Relaxed point defects in InNaSe2 (R-3m)

Each is one defect in a periodic cell, named by the atoms that it adds and removes. Nearby atoms may have rearranged, and its site needn't be the most stable one. Unless it was free, the lattice is the bulk crystal's, which may come from another functional.

One Se vacancy (In12Na12Se23, charge -2), relaxed in r2SCAN+rVV10:
47
Lattice="-7.9553 2.2965 -6.9067 -1.9888 -8.0377 -6.9067 -9.9441 1.1482 6.9067" pbc="T T T"
In -9.957 -5.738 -13.765
Na -9.936 -3.319 -10.326
Se -11.957 -2.096 -8.575
Se -5.732 -5.846 -8.531
Se -7.937 -2.072 -8.545
In -8.367 -4.769 -7.306
In -11.628 -4.736 -7.215
In -15.867 -4.58 -6.914
In -4.031 -4.56 -6.885
In -13.868 -1.206 -6.909
In -9.937 -1.183 -6.867
In -5.992 -1.189 -6.899
Se -13.866 -3.517 -5.461
Se -6.01 -3.466 -5.427
Se -11.972 0.004 -5.355
Se -7.975 -6.994 -5.274
Se -3.967 -6.87 -5.273
Se -17.921 -3.45 -5.286
Se -7.948 0.063 -5.285
Se -9.943 -3.3 -5.242
Na -13.83 -5.77 -3.492
Na -9.909 -5.665 -3.494
Na -5.984 -5.706 -3.465
Na -11.955 -2.304 -3.457
Na -7.9 -2.284 -3.487
Na -4.029 -2.236 -3.531
Na -10.038 1.143 -3.454
Na -15.876 -2.39 -3.387
Na -14.008 1.08 -3.449
Na -5.85 1.166 -3.429
Se -12.101 2.227 -1.681
Se -13.889 -1.152 -1.565
Se -11.874 -4.579 -1.509
Se -7.957 -4.538 -1.536
Se -9.864 -1.067 -1.52
Se -2.009 -1.134 -1.457
Se -6.054 -1.026 -1.512
Se -15.903 2.358 -1.489
In -9.961 -3.463 0.022
In -3.995 0.049 0.043
In -11.906 0.064 -0.038
In -7.952 -0.159 0.254
Se -11.939 -2.272 1.508
Se -13.93 1.141 1.526
Se -7.97 -2.458 1.602
Se -9.921 1.032 1.649
Na -9.983 -1.097 3.48

One In vacancy (In11Na12Se24, charge -3), relaxed in r2SCAN+rVV10:
47
Lattice="-7.9553 2.2965 -6.9067 -1.9888 -8.0377 -6.9067 -9.9441 1.1482 6.9067" pbc="T T T"
Na -9.939 -3.506 -10.446
Se -9.922 -5.729 -8.475
Se -5.97 -5.733 -8.497
Se -7.95 -2.3 -8.499
Se -11.906 -2.305 -8.437
In -16.02 -4.597 -6.897
In -11.928 -4.591 -6.91
In -7.928 -4.577 -6.922
In -9.879 -1.051 -6.925
Se -7.992 -6.887 -5.391
Se -13.924 -3.473 -5.382
Se -9.956 -3.48 -5.395
Se -5.945 -3.435 -5.412
Se -4.099 -6.839 -5.3
Se -17.782 -3.377 -5.295
Se -7.973 -0.139 -5.293
Se -11.963 -0.023 -5.331
Na -5.979 -5.729 -3.473
Na -15.882 -2.278 -3.46
Na -11.927 -2.27 -3.451
Na -7.951 -2.319 -3.468
Na -4.007 -2.315 -3.451
Na -9.885 1.183 -3.53
Na -6.017 1.18 -3.542
Na -13.867 -5.778 -3.369
Na -9.987 -5.767 -3.381
Na -13.895 1.135 -3.449
Se -7.912 -4.567 -1.581
Se -11.908 -4.449 -1.626
Se -2.101 -1.215 -1.622
Se -15.774 2.247 -1.62
Se -13.933 -1.154 -1.504
Se -9.922 -1.111 -1.522
Se -5.959 -1.117 -1.53
Se -11.887 2.296 -1.524
In -13.857 -3.543 -0.005
In -10.004 -3.539 0.01
In -5.96 -3.443 -0.002
In -11.949 -0.013 0.007
In -7.953 -0.001 -0.002
In -3.859 0.003 -0.017
In -15.965 0.103 -0.004
Se -7.974 -2.289 1.524
Se -11.931 -2.288 1.588
Se -13.909 1.141 1.585
Se -9.956 1.14 1.564
Na -9.94 -1.084 3.539

One interstitial Se atom (In12Na12Se25, charge -2), loosely relaxed in r2SCAN+rVV10:
49
Lattice="-7.9553 2.2965 -6.9067 -1.9888 -8.0377 -6.9067 -9.9441 1.1482 6.9067" pbc="T T T"
In -9.947 -5.713 -13.768
Na -9.937 -3.481 -10.349
Se -9.836 -5.676 -8.607
Se -5.992 -5.763 -8.462
Se -11.922 -2.247 -8.454
Se -7.958 -2.313 -8.428
In -4.038 -4.697 -7.011
In -15.959 -4.616 -6.957
In -11.88 -4.503 -7.017
In -7.995 -4.611 -6.868
In -13.944 -1.145 -6.867
In -6.05 -1.132 -6.941
In -9.95 -1.097 -6.778
Se -13.948 -3.451 -5.399
Se -6.011 -3.474 -5.375
Se -17.854 -3.414 -5.415
Se -4.016 -6.962 -5.27
Se -7.866 -6.904 -5.341
Se -9.888 -3.317 -5.33
Se -8.001 0.028 -5.285
Se -12.038 -0.068 -5.243
Na -14.016 -5.525 -3.464
Na -15.905 -2.303 -3.469
Na -4.116 -2.331 -3.513
Na -6.013 1.181 -3.46
Na -9.818 -5.66 -3.413
Na -5.938 -5.73 -3.448
Na -11.963 -2.339 -3.431
Na -7.927 -2.249 -3.445
Na -9.977 1.125 -3.428
Na -13.95 1.163 -3.434
Se -11.95 -4.691 -1.712
Se -7.911 -4.555 -1.582
Se -15.954 2.363 -1.642
Se -13.922 -1.124 -1.55
Se -9.982 -1.131 -1.528
Se -5.945 -1.143 -1.525
Se -11.937 2.26 -1.516
Se -2.025 -1.168 -1.337
In -10.021 -3.484 -0.087
In -7.918 0.033 -0.074
In -11.982 -0.03 0.078
In -3.957 -0.046 0.137
Se -12.085 -2.772 1.406
Se -9.431 1.533 1.391
Se -7.993 -2.299 1.496
Se -14.3 1.265 1.47
Se -11.66 -0.033 2.649
Na -9.609 -1.41 3.558

One interstitial In atom (In13Na12Se24, charge +3), loosely relaxed in r2SCAN+rVV10:
49
Lattice="-7.9553 2.2965 -6.9067 -1.9888 -8.0377 -6.9067 -9.9441 1.1482 6.9067" pbc="T T T"
Na -9.969 -3.503 -10.378
Se -6.045 -5.759 -8.47
Se -8.011 -2.35 -8.478
Se -11.896 -2.332 -8.481
Se -10.015 -5.784 -8.377
In -11.941 -4.559 -6.892
In -8.046 -4.642 -6.904
In -4.095 -4.643 -6.932
In -19.791 -4.539 -6.892
In -15.842 -4.467 -6.932
In -9.946 -1.248 -6.909
In -6.073 -1.226 -6.94
Se -11.892 0.021 -5.458
Se -3.987 -6.923 -5.441
Se -6.062 -3.498 -5.426
Se -17.863 -3.434 -5.354
Se -13.913 -3.397 -5.411
Se -7.986 0.005 -5.439
Se -8.006 -6.91 -5.324
Se -9.988 -3.475 -5.332
Na -5.961 -5.809 -3.507
Na -15.982 -2.341 -3.505
Na -8.029 -2.253 -3.501
Na -11.894 -2.229 -3.495
Na -6.017 1.144 -3.478
Na -13.828 1.15 -3.493
Na -9.915 1.164 -3.499
Na -9.885 -5.701 -3.352
Na -4.485 -2.585 -3.365
Na -13.828 -5.166 -3.274
Se -7.879 -4.536 -1.601
Se -14.057 -1.227 -1.644
Se -5.988 -1.096 -1.569
Se -1.939 -1.112 -1.615
Se -9.931 -1.113 -1.519
Se -11.893 2.32 -1.538
Se -11.856 -4.482 -1.427
Se -15.769 2.309 -1.432
In -12.074 -0.059 -0.416
In -5.902 -3.41 -0.064
In -9.815 -3.442 -0.009
In -7.938 -0.024 0.025
In -4.072 0.049 0.005
Se -7.902 -2.318 1.501
Se -11.976 -2.286 1.585
Se -13.892 1.081 1.558
Se -9.872 1.19 1.782
In -11.897 -0.008 2.756
Na -9.378 -1.354 3.637

One interstitial In atom (In13Na12Se24, charge +1), loosely relaxed in r2SCAN+rVV10:
49
Lattice="-7.9553 2.2965 -6.9067 -1.9888 -8.0377 -6.9067 -9.9441 1.1482 6.9067" pbc="T T T"
Na -9.972 -3.568 -10.197
Se -13.881 -5.501 -8.627
Se -5.989 -5.733 -8.395
Se -7.956 -2.312 -8.399
Se -9.99 -5.769 -8.341
Se -11.926 -2.3 -8.344
In -15.917 -4.578 -6.855
In -7.957 -4.593 -6.859
In -3.971 -4.6 -6.902
In -9.946 -1.148 -6.857
In -5.968 -1.142 -6.894
In -7.97 2.29 -6.9
In -11.937 -4.59 -6.812
In -13.907 -1.14 -6.812
Se -3.984 -6.889 -5.365
Se -17.947 -3.476 -5.35
Se -5.918 -3.421 -5.379
Se -7.963 -0.007 -5.363
Se -7.951 -6.872 -5.318
Se -13.963 -3.504 -5.317
Se -9.92 -3.452 -5.319
Se -11.938 -0.006 -5.265
Na -5.926 -5.619 -3.518
Na -16.079 -2.395 -3.511
Na -11.909 -2.429 -3.542
Na -7.824 -2.328 -3.519
Na -14.026 1.235 -3.54
Na -9.828 1.218 -3.539
Na -13.935 -5.614 -3.262
Na -9.77 -5.643 -3.301
Na -4.098 -2.366 -3.271
Na -6.088 1.179 -3.293
Se -14.123 -1.266 -1.8
Se -9.715 -1.235 -1.727
Se -7.907 -4.562 -1.454
Se -11.889 -4.532 -1.49
Se -1.983 -1.141 -1.539
Se -15.84 2.3 -1.486
Se -5.961 -1.139 -1.441
In -11.938 -0.004 -1.255
In -9.939 -3.457 0.053
In -7.954 -0.003 0.087
In -3.975 0 0.052
In -11.924 0.006 1.356
Se -8.027 -2.294 1.585
Se -11.976 -2.534 1.823
Se -14.146 1.233 1.823
Se -9.746 1.269 1.901
Na -9.837 -1.225 3.641

Se in place of one In atom (In11Na12Se25, charge +1), relaxed in r2SCAN+rVV10:
48
Lattice="-7.9553 2.2965 -6.9067 -1.9888 -8.0377 -6.9067 -9.9441 1.1482 6.9067" pbc="T T T"
Na -9.949 -3.443 -10.338
Se -11.922 -2.28 -8.465
Se -9.936 -5.742 -8.444
Se -5.947 -5.729 -8.44
Se -7.929 -2.283 -8.442
In -15.905 -4.597 -6.888
In -11.933 -4.59 -6.909
In -7.969 -4.604 -6.903
In -3.987 -4.581 -6.909
In -13.921 -1.152 -6.908
In -9.949 -1.164 -6.925
Se -7.953 -6.913 -5.355
Se -3.93 -6.935 -5.399
Se -17.976 -3.49 -5.359
Se -5.998 -3.465 -5.352
Se -9.955 -3.441 -5.357
Se -11.927 0 -5.399
Se -7.965 0.057 -5.398
Se -13.943 -3.452 -5.35
Na -13.928 -5.741 -3.475
Na -9.935 -5.742 -3.476
Na -11.931 -2.263 -3.481
Na -4.011 -2.316 -3.474
Na -13.897 1.127 -3.481
Na -5.995 -5.727 -3.429
Na -15.88 -2.285 -3.433
Na -7.958 -2.332 -3.428
Na -9.957 1.138 -3.436
Na -5.961 1.136 -3.434
Se -13.892 -1.133 -1.56
Se -5.946 -1.149 -1.56
Se -11.936 2.313 -1.551
Se -11.925 -4.657 -1.513
Se -7.962 -4.6 -1.509
Se -9.933 -1.159 -1.548
Se -1.913 -1.11 -1.545
Se -15.957 2.335 -1.513
In -9.944 -3.439 0.018
In -15.899 -0.015 -0.001
In -11.924 0.001 -0.006
In -7.951 -0.007 -0.001
In -3.989 -0.002 -0.019
Se -11.96 -2.317 1.536
Se -13.94 1.13 1.533
Se -9.954 1.141 1.53
Se -7.968 -2.319 1.553
Na -9.939 -1.157 3.429
Se -9.943 1.147 6.904
